Relaxed crystal structures

Li2ZnSnSe4 (Pc), relaxed in r2SCAN+rVV10:
{"group": "Pc", "cell": {"a": 6.695, "b": 7.026, "c": 10.668, "beta": 128.83}, "sites": [["Li", "2a", 0, 0.1599, 0], ["Li", "2a", 0.2533, 0.3347, 0.7552], ["Zn", "2a", 0.7468, 0.3255, 0.2507], ["Sn", "2a", 0.4991, 0.1723, 0.5027], ["Se", "2a", 0.1158, 0.1815, 0.499], ["Se", "2a", 0.3797, 0.3289, 0.2501], ["Se", "2a", 0.628, 0.1688, 0.0076], ["Se", "2a", 0.8713, 0.3447, 0.752]]}

Li2ZnSnSe4 (I-4), relaxed in r2SCAN+rVV10:
{"group": "I-4", "cell": {"a": 5.887, "c": 11.237}, "sites": [["Li", "2a", 0, 0, 0], ["Li", "2c", 0, 0.5, 0.25], ["Zn", "2b", 0, 0, 0.5], ["Sn", "2d", 0, 0.5, 0.75], ["Se", "8g", 0.2453, 0.245, 0.3798]]}
